Relaxed structures: amorphous SiO2/HfO2 with an oxide layer of 75% Lu and 25% Y

Each slab has the added oxide between SiO2 below and HfO2 above. Learned potentials melted, quenched and relaxed it. DFT then relaxed only its middle, for up to 12 steps.

A slab (Hf24Lu6O108Si24Y2), relaxed in r2SCAN:
164
Lattice="10.5 0 0 0 10.5 0 0 0 29" pbc="T T F"
O 7.487 4.775 5.096
O 4.785 4.361 5.205
O 6.222 2.207 5.368
O 9.976 4.324 5.529
O 2.153 3.563 5.565
O 9.567 6.902 5.561
Si 6.265 3.812 5.654
O 1.538 8.068 5.781
O 0.274 1.742 5.855
Si 8.825 5.439 5.859
O 9.984 9.557 5.95
O 6.051 10.086 5.928
O 8.296 1.01 6.021
Si 0.625 3.317 6.099
Si 3.409 4.463 6.088
O 2.889 5.972 6.109
O 4.306 8.141 6.185
Si 10.488 8.053 6.299
Si 9.77 0.587 6.442
Si 6.728 1.001 6.352
Si 2.859 7.511 6.549
Si 5.507 8.925 6.931
O 6.395 3.799 7.274
O 8.242 5.737 7.345
O 6.797 7.999 7.369
O 3.838 4.085 7.622
O 0.604 3.731 7.653
O 9.853 0.628 8.049
O 6.477 1.127 7.98
O 0.049 7.833 7.95
O 2.609 7.785 8.133
Si 7.15 6.618 8.162
O 4.895 9.647 8.249
Si 5.287 4.387 8.284
O 5.663 5.964 8.35
O 8.659 3.039 8.525
Si 7.2 2.345 8.88
Si 10.248 3.268 8.989
Si 1.283 8.2 8.972
O 1.317 9.851 9.258
Si 0.122 0.412 9.415
O 5.962 3.306 9.449
O 7.763 6.824 9.623
O 0.436 1.954 9.743
Si 5.219 9.528 9.85
O 10.363 4.387 10.137
O 7.627 1.496 10.185
O 4.142 4.795 10.178
O 6.852 9.497 10.181
O 4.475 8.21 10.326
O 1.087 7.546 10.405
O 9.521 10.146 10.425
Si 7.922 0.035 10.778
O 4.669 0.247 10.757
Hf 4.307 6.463 11.165
Si 7.687 6.582 11.241
Y 4.524 3.018 11.433
O 8.36 5.157 11.598
Si 9.765 4.366 11.662
O 6.16 6.413 11.719
O 2.924 1.657 11.759
Lu 10.376 8.492 11.832
O 8.503 7.767 11.949
O 9.286 2.813 11.989
Si 3.78 0.371 12.184
O 8.005 0.447 12.349
O 6.468 2.686 12.459
O 2.868 9.546 12.544
Si 7.938 2.105 12.597
O 0.239 4.971 12.766
O 3.668 6.081 12.963
O 0.43 10.289 13.287
O 4.789 0.62 13.392
O 1.103 7.873 13.545
O 3.92 3.321 13.67
Si 1.745 9.368 13.685
O 8.3 2.165 14.204
O 1.348 2.355 14.359
Lu 0.966 5.901 14.486
Hf 10.176 1.368 14.575
Hf 4.464 5.411 14.643
Lu 5.62 2.112 14.677
Si 2.752 3.015 14.784
O 6.067 4.202 14.837
O 2.207 9.655 15.219
O 2.556 4.583 15.26
Lu 8.045 4.331 15.738
O 9.868 5.536 15.733
O 3.906 6.839 15.796
O 3.529 2.151 15.936
O 7.019 6.281 15.968
O 10.301 10.326 15.968
O 9.824 2.339 16.285
Si 1.076 9.368 16.361
O 6.737 2.055 16.554
O 0.916 7.817 16.68
O 1.488 10.225 17.741
Hf 10.097 1.176 17.838
O 8.215 4.859 17.844
Lu 10.062 6.347 17.787
Hf 6.65 6.428 17.802
Y 3.292 6.6 17.792
Lu 3.093 1.368 17.921
O 5 5.137 17.881
O 1.47 5.327 18.018
O 8.435 10.332 17.965
O 4.973 0.308 18.113
Hf 6.857 1.195 18.253
O 5.367 7.877 18.363
O 8.201 7.503 18.517
O 1.085 2.315 18.552
O 8.732 2.192 18.864
O 3.41 2.951 19.186
O 3.026 8.174 19.29
O 10.46 7.997 19.39
O 6.396 2.758 19.478
Hf 1.579 4.057 19.488
Hf 8.646 9.122 19.54
Hf 4.788 9.363 19.51
Hf 8.251 3.953 19.605
Hf 4.92 4.152 19.59
Hf 1.438 9.261 19.657
O 10.12 4.875 19.931
O 10.219 0.024 19.992
O 3.113 0.107 20.042
O 6.697 5.323 20.047
O 6.731 10.16 20.003
O 3.204 5.311 20.084
O 1.431 4.056 21.695
O 4.934 4.052 21.694
O 8.428 4.054 21.693
O 1.435 9.305 21.7
O 4.929 9.304 21.693
O 8.43 9.303 21.696
O 1.431 1.333 21.892
O 4.929 1.332 21.892
O 8.431 1.33 21.89
O 1.432 6.583 21.89
O 4.931 6.581 21.888
O 8.432 6.582 21.89
Hf 3.18 0.218 22.181
Hf 6.679 0.219 22.178
Hf 10.181 0.22 22.181
Hf 3.181 5.469 22.176
Hf 6.68 5.469 22.177
Hf 10.181 5.471 22.177
Hf 1.431 2.806 23.28
Hf 4.93 2.806 23.281
Hf 8.43 2.807 23.278
Hf 1.433 8.055 23.282
Hf 4.931 8.056 23.278
Hf 8.431 8.056 23.281
O 3.179 1.659 23.707
O 6.681 1.66 23.703
O 10.18 1.661 23.705
O 3.182 4.101 23.652
O 6.681 4.103 23.654
O 10.178 4.103 23.651
O 3.183 6.908 23.703
O 6.681 6.91 23.702
O 10.182 6.91 23.704
O 3.184 9.351 23.658
O 6.678 9.352 23.653
O 10.18 9.351 23.656

A slab (Hf24Lu6O108Si24Y2), relaxed in r2SCAN:
164
Lattice="10.5 0 0 0 10.5 0 0 0 29" pbc="T T F"
O 8.751 1.072 5.172
O 0.899 1.515 5.288
O 9.747 3.645 5.379
O 7.981 8.925 5.449
O 6.188 0.344 5.649
O 3.649 1.097 5.704
O 9.071 6.394 5.656
Si 9.928 2.061 5.759
Si 7.746 10.481 5.889
O 7.373 4.471 6.028
Si 8.949 4.845 6.161
Si 2.13 1.106 6.287
Si 8.864 7.868 6.331
O 10.311 8.581 6.41
Si 5.07 1.144 6.502
O 5.533 2.681 6.668
O 1.906 10.106 6.864
Si 6.373 3.944 7.179
O 9.815 1.931 7.388
O 2.064 2.247 7.42
O 8.029 0.079 7.495
O 5.334 5.141 7.519
Si 0.784 9.171 7.547
O 9.45 4.824 7.718
O 8.181 7.773 7.816
O 4.922 0.519 8.002
O 1.421 7.861 8.232
Si 9.256 0.728 8.327
O 7.304 3.575 8.472
O 10.433 10.126 8.559
O 3.167 4.187 8.669
Si 4.35 5.271 8.788
Si 2.384 2.801 8.884
O 3.718 6.763 8.867
Si 8.513 4.583 9.062
O 3.203 9.407 9.128
Si 4.138 0.182 9.339
Si 2.64 7.896 9.29
Si 8.08 7.674 9.426
O 8.022 6.02 9.647
O 6.609 8.387 9.569
O 3.328 1.614 9.73
O 8.961 1.341 9.761
O 1.041 2.758 9.785
O 9.275 3.814 10.277
O 5.055 5.095 10.257
O 9.022 8.49 10.418
Si 10.068 2.396 10.488
O 5.097 10.265 10.566
O 2.052 7.762 10.78
Si 5.968 8.92 10.935
O 5.233 7.553 11.442
Si 5.264 5.934 11.634
O 10.265 1.536 11.805
Lu 9.093 10.074 11.985
Y 3.246 1.53 12.21
Si 1.867 8.633 12.152
O 6.93 9.347 12.155
O 2.801 9.924 12.202
O 6.674 5.381 12.303
O 5.313 1.803 12.586
O 0.346 9.028 12.608
O 4.114 5.774 12.751
O 2.404 3.14 13.243
O 2.175 7.559 13.355
O 7.909 1.888 13.594
Si 6.23 2.082 13.838
Si 7.057 4.884 13.805
Si 3.567 6.845 13.879
O 4.574 8.128 14.091
Lu 6.747 8.299 14.1
O 8.597 4.319 14.154
O 8.603 9.654 14.208
O 0.121 2.5 14.29
O 6.117 3.668 14.307
Si 9.056 2.743 14.453
Si 1.753 2.516 14.554
O 2.478 1.046 14.684
O 7.082 6.244 14.695
Lu 0.233 8.443 14.777
O 0.038 6.347 14.932
O 5.879 1.059 15.056
O 3.259 6.037 15.198
Y 3.873 9.923 15.387
Lu 7.675 0.238 15.93
O 8.774 2.296 15.985
O 1.97 3.373 15.962
O 2.083 8.697 15.981
O 6.089 9.064 15.991
Lu 1.5 5.558 16.12
Lu 8.758 5.995 16.105
O 9.17 8.112 16.225
O 10.179 4.688 17.251
O 4.012 9.649 17.635
O 7.41 4.315 17.68
O 4.105 1.773 17.774
O 4.102 4.296 17.814
O 0.682 7.002 17.8
O 7.507 7 17.832
O 7.33 1.717 17.859
O 0.515 2.034 17.946
Hf 2.437 2.943 17.944
O 4.033 7.156 17.852
O 0.444 9.638 17.865
O 7.679 9.633 17.854
Hf 9.148 3.055 17.983
Hf 5.788 8.387 17.974
Hf 2.26 8.451 18.032
Hf 5.746 3.142 18.229
Hf 9.323 8.444 18.206
O 2.021 4.601 19.027
Hf 4.031 0.442 19.343
Hf 3.984 5.779 19.297
Hf 7.527 0.449 19.433
Hf 0.501 0.534 19.36
Hf 0.374 5.702 19.352
Hf 7.456 5.67 19.372
O 5.757 9.79 19.477
O 2.288 9.865 19.531
O 9.207 4.517 19.575
O 5.759 4.548 19.671
O 9.286 9.871 19.739
O 2.351 1.878 19.768
O 5.718 1.853 19.843
O 9.182 1.872 19.751
O 2.276 7.063 19.809
O 5.76 7.079 19.759
O 9.273 7.092 19.783
O 0.501 0.709 21.473
O 4.002 0.704 21.471
O 7.506 0.702 21.471
O 0.509 5.959 21.478
O 4.001 5.952 21.475
O 7.502 5.953 21.473
O 0.504 3.237 21.664
O 4.003 3.23 21.668
O 7.505 3.229 21.667
O 0.505 8.485 21.667
O 4.004 8.479 21.669
O 7.505 8.479 21.668
Hf 2.252 2.118 21.953
Hf 5.753 2.116 21.955
Hf 9.256 2.117 21.956
Hf 2.254 7.366 21.962
Hf 5.754 7.365 21.958
Hf 9.256 7.368 21.957
Hf 0.505 4.702 23.059
Hf 4.003 4.701 23.058
Hf 7.505 4.701 23.056
Hf 0.505 9.955 23.057
Hf 4.005 9.952 23.055
Hf 7.506 9.952 23.056
O 2.252 0.747 23.426
O 5.754 0.745 23.427
O 9.252 0.745 23.431
O 2.254 5.996 23.438
O 5.752 5.994 23.431
O 9.251 5.995 23.428
O 2.252 3.553 23.482
O 5.754 3.553 23.481
O 9.256 3.553 23.484
O 2.254 8.806 23.485
O 5.755 8.804 23.482
O 9.256 8.804 23.484

A slab (Hf24Lu6O108Si24Y2), relaxed in r2SCAN:
164
Lattice="10.5 0 0 0 10.5 0 0 0 30" pbc="T T F"
O 8.5 3.417 5.335
O 6.526 1.433 5.854
Si 7.221 2.867 6.255
O 3.839 0.305 6.423
O 5.876 3.805 6.468
Si 9.366 3.855 6.725
Si 5.399 0.698 6.82
O 0.466 3.497 6.945
O 9.153 5.465 6.877
O 6.089 9.77 7.088
O 1.533 9.385 7.274
Si 2.679 0.043 7.571
O 8.234 2.994 7.607
O 3.312 3.668 7.568
O 7.688 7.738 7.665
O 1.906 1.447 7.803
Si 4.943 3.433 7.778
Si 1.785 3.06 7.87
O 5.182 1.82 8.01
Si 8.811 6.591 7.998
O 10.291 7.312 8.19
Si 6.584 8.789 8.255
Si 1.046 8.331 8.453
O 2.461 7.602 8.897
O 5.242 8.067 8.878
O 3.459 9.999 8.917
O 5.672 4.279 8.958
O 8.081 5.749 9.195
O 7.314 9.8 9.304
O 1.367 3.552 9.366
Si 3.756 8.474 9.449
O 0.505 9.265 9.667
Si 6.846 4.928 9.891
O 7.482 3.692 10.721
O 6.104 6.066 10.805
Si 1.229 3.535 10.946
Si 7.594 9.967 10.918
O 3.683 8.545 11.083
Si 10.48 8.963 11.145
O 7.385 1.04 11.302
O 0.443 4.904 11.279
O 10.19 7.383 11.296
O 9.127 9.765 11.385
O 0.436 2.235 11.586
O 2.704 3.572 11.643
O 6.741 8.689 11.657
Si 7.47 2.573 11.883
Si 6.622 6.991 12.035
Si 0.536 6.276 12.111
O 1.228 9.352 12.111
O 2.071 6.863 12.211
Si 2.549 8.411 12.256
O 7.968 6.405 12.611
O 5.126 0.392 12.73
O 6.118 2.833 12.763
O 8.793 2.883 12.831
Si 10.35 2.376 13.129
O 5.49 7.034 13.232
Si 2.733 3.433 13.259
Si 5.176 1.743 13.547
O 0.094 6.018 13.624
O 3.616 2.185 13.716
O 1.123 3.4 13.702
O 3.188 8.882 13.684
Lu 5.592 9.2 13.697
O 3.259 4.694 14.089
O 7.531 9.762 14.32
O 10.282 1.426 14.402
Y 8.53 5.726 14.543
Lu 4.901 5.729 14.978
O 5.797 1.621 15.061
O 9.725 8.094 15.094
Lu 1.375 5.33 15.198
O 6.746 4.524 15.315
O 3.017 6.894 15.307
Si 3.056 8.493 15.32
Si 8.279 8.799 15.304
O 7.286 7.454 15.489
O 9.863 4.478 15.681
O 4.562 9.023 15.754
O 1.814 9.159 16.13
Lu 10.239 2.57 16.226
Hf 6.463 2.892 16.384
O 1.8 3.487 16.588
O 4.506 3.553 16.654
O 8.242 2.062 16.771
O 0.925 6.581 16.903
Hf 0.115 8.343 16.888
O 8.438 9.349 16.859
O 5.091 6.403 17.048
Lu 6.108 8.259 17.048
Si 3.142 3.322 17.424
Y 8.311 0.656 18.434
O 3.111 1.952 18.402
O 10.415 1.855 18.482
O 6.205 1.954 18.451
O 0.025 9.714 18.558
O 3.141 4.461 18.652
O 9.762 7.288 18.656
O 6.285 9.792 18.669
O 6.689 4.614 18.79
O 6.755 7.178 18.827
O 9.945 4.612 18.889
Lu 1.262 5.94 18.934
O 3.151 7.05 18.863
O 3.132 9.932 18.914
Hf 4.892 5.985 18.996
Hf 1.417 0.605 19.146
Hf 4.801 0.632 19.189
Hf 8.341 5.888 19.308
O 8.315 2.156 20.158
Hf 6.58 3.223 20.252
Hf 10.087 3.182 20.252
Hf 3.084 8.412 20.331
Hf 10.047 8.542 20.324
Hf 3.068 3.328 20.436
Hf 6.663 8.562 20.383
O 1.427 2.078 20.528
O 1.25 7.442 20.485
O 4.926 7.407 20.524
O 4.767 2.092 20.571
O 8.363 9.867 20.605
O 4.8 4.64 20.72
O 1.41 4.592 20.77
O 8.367 7.301 20.769
O 1.278 9.946 20.802
O 4.919 9.926 20.827
O 8.293 4.578 20.855
O 3.095 8.736 22.447
O 3.094 3.485 22.456
O 6.59 3.488 22.458
O 10.097 3.492 22.454
O 6.595 8.74 22.451
O 10.095 8.742 22.455
O 3.096 0.763 22.649
O 6.597 0.767 22.644
O 10.097 0.768 22.641
O 3.095 6.01 22.643
O 6.596 6.015 22.646
O 10.094 6.019 22.652
Hf 1.342 4.9 22.938
Hf 4.845 4.896 22.937
Hf 8.346 4.902 22.939
Hf 4.847 10.15 22.933
Hf 1.345 10.15 22.933
Hf 8.347 10.151 22.934
Hf 3.096 2.233 24.04
Hf 6.596 2.233 24.039
Hf 10.097 2.235 24.036
Hf 3.096 7.484 24.031
Hf 6.596 7.486 24.034
Hf 10.096 7.489 24.04
O 1.342 3.527 24.412
O 4.841 3.529 24.416
O 8.348 3.527 24.409
O 1.348 8.779 24.406
O 4.845 8.778 24.405
O 8.345 8.781 24.407
O 1.344 1.085 24.462
O 4.848 1.087 24.461
O 8.347 1.085 24.462
O 1.348 6.338 24.463
O 4.846 6.337 24.457
O 8.343 6.339 24.468

A slab (Hf24Lu6O108Si24Y2), relaxed in r2SCAN:
164
Lattice="10.5 0 0 0 10.5 0 0 0 29" pbc="T T F"
O 1.021 2.878 5.311
O 8.848 3.365 5.291
O 9.662 0.844 5.442
O 8.934 8.699 5.439
O 3.728 3.622 5.477
O 1.872 5.429 5.498
O 8.555 5.945 5.521
O 5.6 1.878 5.779
Si 10.038 2.383 5.831
O 6.349 4.383 5.773
Si 2.183 3.877 5.907
Si 7.954 4.515 6.037
O 3.03 7.819 6.125
Si 5.149 3.364 6.225
Si 9.135 7.288 6.24
Si 8.817 10.15 6.173
O 4.617 9.996 6.294
O 7.244 10.468 6.29
O 0.26 7.228 6.418
Si 1.817 6.752 6.453
Si 5.798 0.552 6.67
Si 4.233 8.568 6.96
O 5.679 7.827 7.155
O 10.024 2.492 7.459
O 2.139 3.711 7.527
O 8.223 7.359 7.599
O 8.171 4.303 7.653
O 9.385 9.998 7.675
O 4.959 3.397 7.853
O 2.187 6.271 7.965
O 5.723 0.973 8.252
Si 6.803 7.678 8.324
Si 9.48 3.697 8.401
O 0.044 4.913 8.503
O 3.749 8.803 8.474
O 1.15 9.013 8.472
Si 1.66 4.864 8.56
Si 5.217 2.304 9.031
Si 10.202 9.527 8.956
O 6.291 6.548 9.43
Si 2.516 8.907 9.513
O 7.159 8.708 9.59
O 3.773 2.06 9.653
O 8.889 2.986 9.673
O 2.362 10.432 10.019
O 2.092 4.732 10.128
O 6.184 2.659 10.258
O 9.856 10.262 10.264
Si 2.671 1.395 10.562
O 1.407 2.421 10.604
O 2.505 7.774 10.591
Si 6.702 7.523 10.735
Si 8.974 3.317 11.223
O 10.241 4.272 11.433
Si 1.323 3.852 11.521
O 5.015 4.62 11.577
Lu 3.492 6.088 11.589
O 5.376 7.951 11.611
Si 6.055 3.437 11.713
O 7.788 6.865 11.717
Si 9.561 0.297 11.84
O 9.05 1.855 11.906
O 7.67 4.047 11.875
O 3.052 1.223 12.126
O 8.49 9.801 12.389
O 0.55 0.244 12.478
O 1.959 4.958 12.585
Si 1.706 1.248 13.042
O 6.076 2.492 13.018
O 1.149 2.763 13.078
Si 5.078 7.979 13.288
O 4.117 6.731 13.513
Hf 7.933 6.23 13.637
O 4.158 9.319 13.665
O 6.561 7.927 13.965
Lu 7.866 2.909 14.118
O 9.238 4.667 14.101
O 2.15 0.563 14.444
Lu 0.828 4.558 14.522
Lu 8.276 9.534 14.463
O 8.958 1.203 14.556
O 6.591 5.087 14.624
O 9.21 7.461 14.62
Si 2.918 9.604 14.703
O 1.716 8.576 14.942
O 4.102 2.714 15.781
O 1.213 2.993 15.889
Hf 5.441 4.17 16.002
Hf 0.168 7.846 16.026
Lu 10.46 1.18 16.086
O 6.813 2.674 16.063
O 1.091 6.056 16.098
O 3.7 9.876 16.098
O 6.99 9.906 16.054
Y 5.453 0.859 16.195
O 9.707 9.67 16.165
Hf 2.584 2.684 17.321
O 1.603 0.843 17.529
O 3.917 4.555 17.547
O 8.995 1.314 17.567
O 9.261 7.689 17.624
O 6.418 4.601 17.699
O 9.04 4.497 17.836
Hf 8.13 9.859 17.792
O 4.047 1.144 17.891
O 3.852 7.922 17.901
Y 2.415 6.179 17.987
O 1.238 8.493 17.979
Hf 2.872 9.785 17.953
Hf 7.88 2.835 18.241
Lu 7.704 6.309 18.209
O 6.633 0.755 18.303
O 6.72 8.394 18.426
O 1.455 3.877 18.495
Hf 5.035 4.55 19.412
Hf 10.325 4.517 19.419
Hf 10.263 7.928 19.42
O 0.936 6.273 19.499
Hf 5.098 7.854 19.457
Hf 5.133 1.283 19.564
O 6.33 2.927 19.601
O 6.22 6.177 19.7
O 9.038 9.548 19.672
O 3.987 9.809 19.775
O 3.809 2.826 19.879
O 9.033 2.946 19.878
O 3.74 6.189 19.885
O 8.991 6.304 19.897
O 10.21 1.027 21.541
O 10.21 4.522 21.545
O 10.211 8.028 21.543
O 4.963 1.03 21.56
O 4.961 4.528 21.56
O 4.963 8.024 21.559
O 2.435 1.026 21.747
O 7.682 1.023 21.744
O 7.681 4.525 21.738
O 2.437 8.027 21.749
O 7.682 8.023 21.735
O 2.436 4.522 21.75
Hf 3.553 2.774 22.046
Hf 8.799 2.774 22.023
Hf 3.554 6.276 22.043
Hf 8.801 6.274 22.022
Hf 3.551 9.777 22.042
Hf 8.799 9.773 22.021
Hf 0.958 1.024 23.131
Hf 6.218 1.022 23.142
Hf 0.962 4.521 23.133
Hf 6.218 4.524 23.139
Hf 0.962 8.025 23.13
Hf 6.22 8.021 23.137
O 4.924 2.778 23.519
O 10.168 2.773 23.497
O 4.922 6.275 23.519
O 10.169 6.275 23.497
O 4.922 9.777 23.514
O 10.166 9.78 23.496
O 2.11 2.771 23.567
O 7.366 2.775 23.555
O 2.109 6.274 23.559
O 7.367 6.274 23.553
O 2.107 9.774 23.563
O 7.366 9.768 23.556

A slab (Hf24Lu6O108Si24Y2), relaxed in r2SCAN:
164
Lattice="10.5 0 0 0 10.5 0 0 0 29" pbc="T T F"
O 0.058 4.29 5.106
O 0.013 8.662 5.098
O 9.067 2.102 5.214
O 8.322 10.027 5.176
O 1.52 6.485 5.348
O 8.272 7.332 5.371
O 2.578 8.879 5.437
O 6.614 1.457 5.495
O 2.605 4.09 5.471
O 8.034 4.657 5.568
Si 9.034 8.709 5.747
Si 9.26 3.594 5.775
Si 1.323 4.971 5.845
Si 1.286 8.006 5.826
Si 8.101 0.973 5.85
O 4.821 10.1 5.861
O 4.25 2.17 5.955
O 4.728 7.453 5.992
O 4.949 4.838 6.293
Si 3.943 8.838 6.288
Si 5.319 1.043 6.351
Si 3.852 3.66 6.383
Si 8.076 6.075 6.375
Si 5.199 6.271 6.998
O 6.773 6.34 7.259
O 9.481 3.463 7.392
O 1.049 8.034 7.439
O 9.126 8.83 7.372
O 8.233 0.871 7.473
O 1.112 4.947 7.473
O 9.29 6.03 7.456
O 5.707 0.946 7.941
O 3.523 3.583 7.943
O 3.565 8.89 7.867
Si 10.117 4.784 8.096
O 4.507 6.543 8.445
Si 10.39 8.672 8.374
Si 7.152 0.854 8.692
O 1.491 1.993 8.72
O 0.196 10.233 8.779
Si 3.996 7.948 9.127
Si 2.663 3.06 9.188
O 7.184 9.974 9.503
Si 0.758 0.907 9.662
O 7.292 2.143 9.672
O 10.042 4.456 9.679
O 10.271 7.841 9.707
O 2.159 4.409 9.96
O 5.455 8.025 9.993
O 4.635 10.344 10.159
O 3.547 2.236 10.294
O 2.973 7.629 10.299
O 10.146 1.792 10.453
Si 6.01 9.476 10.501
O 1.946 0.2 10.606
O 6.14 4.417 10.63
Si 3.497 0.726 10.887
Si 9.906 3.342 10.872
Si 6.958 3.08 10.98
Lu 4.797 5.894 11.06
Y 1.018 8.32 11.377
O 8.462 3.612 11.549
Si 1.797 4.865 11.495
O 0.672 3.653 11.948
O 0.975 6.162 12.017
O 6.483 9.513 11.994
O 6.284 2.247 12.162
O 3.235 4.997 12.19
O 10.239 9.772 12.328
O 3.805 0.515 12.451
O 5.756 6.391 12.918
Lu 5.936 0.554 13.239
O 1.999 8.398 13.504
Si 10.301 0.244 13.577
O 9.463 1.619 13.574
O 1.373 0.837 13.837
Lu 7.698 5.651 13.839
O 4.702 8.696 14.047
O 8.868 7.324 14.115
Lu 0.585 2.892 14.177
Y 1.618 6.347 14.248
Si 5.076 7.159 14.229
Hf 2.988 10.009 14.15
O 9.769 4.9 14.576
O 4.602 0.651 14.842
O 2.072 4.28 14.769
O 3.829 6.314 14.853
O 9.973 9.972 15.021
O 7.575 3.916 15.336
O 6.337 6.823 15.29
Hf 9.473 8.237 15.645
Lu 3.894 4.309 15.836
Si 9.102 4.197 15.89
O 2.468 10.178 16.137
O 0.649 7.244 16.246
O 10.257 3.134 16.324
O 5.356 2.775 16.505
O 2.832 2.501 16.729
Lu 4.376 0.92 16.82
O 8.002 8.342 17.009
O 8.474 4.952 17.258
Hf 6.175 7.21 17.314
O 5.133 8.962 17.314
O 5.416 5.25 17.412
Hf 6.79 3.528 17.52
O 2.791 5.23 17.537
O 7.729 1.766 17.664
Hf 1.477 3.402 17.802
Hf 1.555 10.356 17.825
Hf 1.363 6.764 18.167
O 0.324 5.007 18.276
O 0.654 1.671 18.353
O 9.846 10.014 18.464
O 1.913 8.622 18.607
O 3.367 0.252 18.715
Hf 9.164 1.538 18.933
O 7.462 6.809 18.891
O 4.727 7.086 19.017
Hf 8.498 8.625 19.041
Hf 4.125 5.163 19.185
Hf 9.084 5.396 19.222
O 10.086 7.259 19.19
Hf 4.621 9.093 19.255
O 5.907 3.685 19.442
O 6.602 9.77 19.455
O 8.71 3.421 19.574
O 2.435 3.549 19.658
O 2.369 6.256 19.973
O 8.32 0.929 20.689
O 0.373 1.411 20.893
O 3.352 9.232 20.924
O 0.071 4.806 21.027
O 8.316 5.814 21.087
O 8.488 8.645 21.142
O 4.899 5.028 21.203
O 5.803 8.402 21.284
Hf 1.407 3.197 21.448
Hf 6.391 3.509 21.469
Hf 1.692 10.351 21.484
O 5.696 1.587 21.624
Hf 6.833 10.248 21.551
Hf 1.298 6.458 21.706
O 0.84 8.427 21.82
O 2.719 1.747 21.975
Hf 6.97 6.931 22.231
Hf 9.39 1.433 22.394
O 8.024 2.928 22.516
O 2.334 4.653 22.454
Hf 9.179 4.741 22.611
Hf 4.178 8.568 22.687
O 6.901 5.004 22.918
O 2.882 6.981 22.913
Hf 9.563 8.711 22.853
O 10.486 3.121 23.037
Hf 4.189 5.241 23.018
O 0.211 10.483 23.005
Hf 4.305 1.338 23.057
O 10.262 6.401 23.097
O 8.213 10.389 23.06
O 2.983 10.13 23.217
O 5.497 10.149 23.177
O 4.636 3.288 23.532
O 5.267 6.954 23.451
O 8.029 7.689 23.624

A slab (Hf24Lu6O108Si24Y2), relaxed in r2SCAN:
164
Lattice="10.5 0 0 0 10.5 0 0 0 29" pbc="T T F"
O 4.976 3.59 5.345
O 7.311 4.863 5.396
O 5.118 6.359 5.405
O 5.819 0.955 5.546
O 6.064 8.851 5.457
O 8.28 0.032 5.677
O 0.345 1.408 5.723
O 8.697 2.614 5.651
O 3.318 1.573 5.823
Si 5.746 4.946 5.861
Si 4.845 2.131 6.097
Si 5.002 7.804 6.135
O 3.46 8.271 6.06
Si 6.719 10.214 6.082
Si 9.296 1.217 6.227
Si 8.514 4.124 6.209
O 9.864 5.05 6.154
Si 1.825 1.175 6.401
O 1.703 10.051 6.407
O 1.164 7.209 6.612
Si 2.095 8.552 6.887
Si 0.31 5.913 7.186
O 5.679 4.941 7.494
O 5.481 2.404 7.607
O 1.847 2.175 7.689
O 7.958 3.794 7.705
O 5.318 7.782 7.735
O 6.62 9.999 7.719
O 9.252 0.925 7.856
O 1.253 4.799 7.918
Si 6.4 3.652 8.178
O 9.771 6.56 8.211
O 2.117 8.838 8.485
Si 1.799 3.466 8.667
Si 5.643 9.071 8.668
O 8.858 8.914 8.885
O 4.357 10.012 8.986
Si 9.026 0.026 9.215
O 3.31 3.446 9.323
Si 9.28 7.46 9.44
Si 2.823 9.905 9.577
O 6.52 4.105 9.736
O 0.731 3.129 9.813
O 8.031 6.527 9.912
O 2.755 0.99 10.009
O 7.797 0.65 10.085
O 6.08 8.553 10.148
O 5.336 1.602 10.179
O 10.348 10.465 10.19
Si 3.82 2.213 10.333
Si 7.709 5.01 10.392
O 8.995 4.11 10.562
O 10.337 7.813 10.634
O 2.104 9.249 10.897
Si 6.617 1.183 11.105
Si 10.465 3.733 11.118
Si 0.476 9.261 11.119
O 0.79 5.006 11.673
O 3.805 2.845 11.809
Si 5.97 8.765 11.752
O 7.09 5.372 11.862
O 6.983 2.335 12.113
O 6.224 10.347 12.075
O 0.038 2.603 12.277
O 7.226 8.033 12.504
O 4.649 8.189 12.498
O 0.142 9.442 12.694
Lu 2.203 3.899 12.792
Si 7.572 6.501 12.983
Lu 5.893 3.879 13.085
O 4.044 4.85 13.497
O 9.096 6.52 13.484
Y 0.209 0.99 13.771
Lu 0.662 7.314 13.86
Si 4.01 8.313 14.045
O 2.442 8.493 13.951
O 1.974 2.287 14.086
O 6.699 5.885 14.175
O 1.88 5.58 14.485
O 8.702 1.041 14.728
Lu 7.065 9.911 14.729
O 6.484 3.232 14.935
Si 3.465 5.478 14.876
O 4.979 9.318 14.857
O 4.195 6.952 15.083
Y 8.298 6.184 15.704
O 10.307 7.565 15.776
Hf 7.885 2.437 15.941
O 7.32 8.219 15.88
Lu 2.496 2.314 16.023
O 0.939 0.73 16.055
O 3.769 4.378 16.058
O 9.213 4.13 16.166
O 6.632 0.622 16.384
Lu 5.458 7.841 16.907
O 6.572 5.861 17.306
O 1.202 2.836 17.622
O 3.946 2.394 17.682
O 6.525 2.821 17.678
O 1.151 5.99 17.737
Hf 10.483 7.727 17.726
O 4.409 9.691 17.73
Hf 0.098 0.886 17.843
O 9.083 2.247 17.764
Hf 5.146 4.471 17.818
O 9.122 6.188 17.844
O 4.083 6.251 17.848
O 9.559 9.626 17.77
Hf 5.41 0.957 17.95
Hf 10.401 4.405 17.951
O 1.682 8.239 18.709
O 6.839 8.101 18.848
O 1.703 0.723 19.038
Hf 2.66 6.201 19.192
Hf 7.661 6.253 19.219
O 6.877 0.745 19.282
Hf 2.61 2.684 19.314
Hf 7.833 2.688 19.328
Hf 3.086 9.588 19.284
Hf 8.188 9.607 19.314
O 6.685 4.491 19.483
O 9.268 4.236 19.636
O 4.03 4.29 19.578
O 1.514 4.364 19.55
O 9.312 7.862 19.732
O 9.391 0.838 19.792
O 4.147 0.906 19.77
O 3.939 7.846 19.852
O 2.895 2.612 21.389
O 8.146 2.608 21.388
O 2.897 6.105 21.383
O 8.144 6.11 21.384
O 2.894 9.621 21.381
O 8.143 9.62 21.38
O 0.17 2.61 21.587
O 5.42 2.607 21.577
O 0.167 6.107 21.581
O 5.418 6.103 21.584
O 0.168 9.611 21.577
O 5.417 9.606 21.581
Hf 4.301 0.857 21.869
Hf 9.552 0.86 21.872
Hf 4.302 4.353 21.875
Hf 9.554 4.356 21.875
Hf 4.307 7.855 21.871
Hf 9.555 7.86 21.867
Hf 1.638 2.608 22.975
Hf 6.885 2.604 22.97
Hf 1.64 6.107 22.966
Hf 6.89 6.104 22.969
Hf 1.639 9.611 22.965
Hf 6.89 9.608 22.966
O 2.928 0.86 23.343
O 8.177 0.856 23.345
O 2.93 4.358 23.347
O 8.177 4.359 23.343
O 2.931 7.861 23.336
O 8.182 7.861 23.337
O 0.486 0.857 23.398
O 5.734 0.857 23.395
O 0.489 4.361 23.401
O 5.737 4.352 23.399
O 0.493 7.859 23.389
O 5.743 7.855 23.395
